Relaxed crystal structures

Cu3Al7O12 (P-31m), relaxed in r2SCAN:
{"group": "P-31m", "cell": {"a": 4.874, "c": 10.144}, "sites": [["Al", "1a", 0, 0, 0], ["Al", "6k", 0.6628, 0, 0.2207], ["O", "6k", 0.3092, 0, 0.1213], ["O", "2e", 0, 0, 0.3203], ["O", "4h", "1/3", "2/3", 0.3137], ["Cu", "1b", 0, 0, 0.5], ["Cu", "2d", "1/3", "2/3", 0.5]]}

Cu3Ga4Al7O18 (C2/m), relaxed in r2SCAN:
{"group": "C2/m", "cell": {"a": 4.993, "b": 8.65, "c": 14.934, "beta": 96.41}, "sites": [["Al", "2a", 0, 0, 0], ["Ga", "8j", 0.0388, 0.3334, 0.116], ["Al", "4i", 0.7801, 0, 0.3113], ["Al", "8j", 0.2655, 0.1619, 0.311], ["O", "4i", 0.7135, 0, 0.0749], ["O", "8j", 0.1808, 0.1557, 0.0749], ["O", "8j", 0.0808, 0.3334, 0.2424], ["O", "4i", 0.0838, 0, 0.2521], ["O", "4i", 0.4698, 0, 0.3747], ["O", "8j", 0.9525, 0.1726, 0.3747], ["Cu", "2d", 0, 0.5, 0.5], ["Cu", "4h", 0, 0.1738, 0.5]]}

Cu3GaAl10O18 (C2/m), relaxed in r2SCAN:
{"group": "C2/m", "cell": {"a": 4.956, "b": 8.585, "c": 14.818, "beta": 96.41}, "sites": [["Ga", "2a", 0, 0, 0], ["Al", "8j", 0.0391, 0.3334, 0.1171], ["Al", "4i", 0.7786, 0, 0.3094], ["Al", "8j", 0.265, 0.1622, 0.3091], ["O", "4i", 0.6954, 0, 0.079], ["O", "8j", 0.1919, 0.1655, 0.079], ["O", "8j", 0.0794, 0.3334, 0.2388], ["O", "4i", 0.0828, 0, 0.2496], ["O", "4i", 0.4691, 0, 0.3736], ["O", "8j", 0.952, 0.1725, 0.3736], ["Cu", "2d", 0, 0.5, 0.5], ["Cu", "4h", 0, 0.1734, 0.5]]}

Cu3GaAl10O18 (P1), relaxed in r2SCAN:
{"group": "P1", "cell": {"a": 4.948, "b": 4.948, "c": 14.776, "alpha": 86.8, "beta": 96.41, "gamma": 120}, "sites": [["Al", "1a", 0, 0, 0], ["Ga", "1a", 0.3718, 0.6668, 0.1152], ["Al", "1a", 0.7059, 0.3333, 0.1178], ["Al", "1a", 0.7799, 0.0002, 0.3118], ["Al", "1a", 0.1036, 0.6757, 0.3116], ["Al", "1a", 0.4282, 0.3241, 0.3115], ["Al", "1a", 0.2956, 0.6667, 0.8869], ["Al", "1a", 0.6293, 0.3332, 0.8881], ["Al", "1a", 0.2228, 0.0002, 0.6944], ["Al", "1a", 0.8982, 0.3244, 0.6947], ["Al", "1a", 0.574, 0.6754, 0.6947], ["Cu", "1a", 0.5013, 0.0007, 0.5031], ["Cu", "1a", 0.1741, 0.3463, 0.5031], ["Cu", "1a", 0.8281, 0.653, 0.5031], ["O", "1a", 0.7159, 0.0137, 0.0767], ["O", "1a", 0.012, 0.6767, 0.0768], ["O", "1a", 0.3489, 0.3098, 0.0768], ["O", "1a", 0.4144, 0.6668, 0.2429], ["O", "1a", 0.7466, 0.3333, 0.2399], ["O", "1a", 0.0837, 0, 0.2517], ["O", "1a", 0.4706, 0.001, 0.3764], ["O", "1a", 0.1246, 0.3443, 0.3763], ["O", "1a", 0.7813, 0.6547, 0.3763], ["O", "1a", 0.2991, -0.0014, 0.925], ["O", "1a", 0.9764, 0.3254, 0.925], ["O", "1a", 0.6495, 0.6759, 0.925], ["O", "1a", 0.2552, 0.6667, 0.765], ["O", "1a", 0.5887, 0.3333, 0.7657], ["O", "1a", 0.9185, 0, 0.7543], ["O", "1a", 0.5321, 0.0002, 0.6299], ["O", "1a", 0.8765, 0.6549, 0.6299], ["O", "1a", 0.2217, 0.3449, 0.6299]]}

Cu3GaAl8O15 (Cm), relaxed in r2SCAN:
{"group": "Cm", "cell": {"a": 4.929, "b": 8.539, "c": 12.57, "beta": 97.52}, "sites": [["Ga", "2a", -0.0017, 0, -0.005], ["Al", "4b", 0.0417, 0.3334, 0.1244], ["Al", "2a", 0.793, 0, 0.3522], ["Al", "4b", 0.2795, 0.1623, 0.3515], ["Al", "2a", 0.9297, 0, 0.7872], ["Al", "4b", 0.938, 0.3333, 0.8122], ["Cu", "2a", 0.5206, 0, 0.5774], ["Cu", "4b", 0.0289, 0.1754, 0.5775], ["O", "2a", 0.6952, 0, 0.08], ["O", "4b", 0.1926, 0.1658, 0.0801], ["O", "4b", 0.0895, 0.3334, 0.2681], ["O", "2a", 0.0931, 0, 0.2803], ["O", "2a", 0.4866, 0, 0.4279], ["O", "4b", 0.9709, 0.1724, 0.4279], ["O", "2a", 0.2741, 0, 0.8832], ["O", "4b", 0.8054, 0.1562, 0.8833], ["O", "2a", 0.5654, 0, 0.7267], ["O", "4b", 0.0815, 0.1721, 0.7267]]}

Cu3Ga2Al9O18 (P-1), relaxed in r2SCAN:
{"group": "P-1", "cell": {"a": 4.963, "b": 4.963, "c": 14.819, "alpha": 86.8, "beta": 96.41, "gamma": 120}, "sites": [["Al", "1a", 0, 0, 0], ["Ga", "2i", 0.3709, 0.6668, 0.1126], ["Al", "2i", 0.7055, 0.3334, 0.1167], ["Al", "2i", 0.7788, 0, 0.3095], ["Al", "2i", 0.1028, 0.6759, 0.3091], ["Al", "2i", 0.4269, 0.3241, 0.3092], ["Cu", "1f", 0.5, 0, 0.5], ["Cu", "2i", 0.1728, 0.3469, 0.5], ["O", "2i", 0.7155, 0.0151, 0.0755], ["O", "2i", 0.0101, 0.6754, 0.0755], ["O", "2i", 0.3498, 0.3097, 0.0755], ["O", "2i", 0.4132, 0.6668, 0.2404], ["O", "2i", 0.7458, 0.3333, 0.2381], ["O", "2i", 0.0827, 0, 0.2497], ["O", "2i", 0.4695, 0.0008, 0.3736], ["O", "2i", 0.1236, 0.3446, 0.3736], ["O", "2i", 0.7798, 0.6547, 0.3736]]}

Cu3GaAl8O15 (P1), relaxed in r2SCAN:
{"group": "P1", "cell": {"a": 4.924, "b": 4.925, "c": 12.517, "alpha": 86.23, "beta": 97.56, "gamma": 120}, "sites": [["Al", "1a", 0, 0, 0], ["Ga", "1a", 0.376, 0.6669, 0.1266], ["Al", "1a", 0.7102, 0.3334, 0.1301], ["Al", "1a", 0.7943, 0, 0.3603], ["Al", "1a", 0.1182, 0.6753, 0.3594], ["Al", "1a", 0.4429, 0.3242, 0.3594], ["Al", "1a", 0.9314, -0.0002, 0.7951], ["Al", "1a", 0.274, 0.6665, 0.8228], ["Al", "1a", 0.6076, 0.3332, 0.8236], ["Cu", "1a", 0.5214, 0.0007, 0.5866], ["Cu", "1a", 0.2069, 0.3511, 0.5867], ["Cu", "1a", 0.8555, 0.6476, 0.5867], ["O", "1a", 0.7177, 0.0138, 0.0825], ["O", "1a", 0.014, 0.6764, 0.0825], ["O", "1a", 0.3513, 0.3101, 0.0825], ["O", "1a", 0.4248, 0.6667, 0.278], ["O", "1a", 0.7569, 0.333, 0.2747], ["O", "1a", 0.0938, -0.0002, 0.288], ["O", "1a", 0.4883, 0.0008, 0.4365], ["O", "1a", 0.1438, 0.3441, 0.4366], ["O", "1a", 0.8005, 0.6546, 0.4366], ["O", "1a", 0.2717, -0.0013, 0.8943], ["O", "1a", 0.9658, 0.3082, 0.8943], ["O", "1a", 0.6562, 0.6928, 0.8943], ["O", "1a", 0.5665, 0.0002, 0.7366], ["O", "1a", 0.9114, 0.6542, 0.7367], ["O", "1a", 0.2574, 0.3451, 0.7367]]}
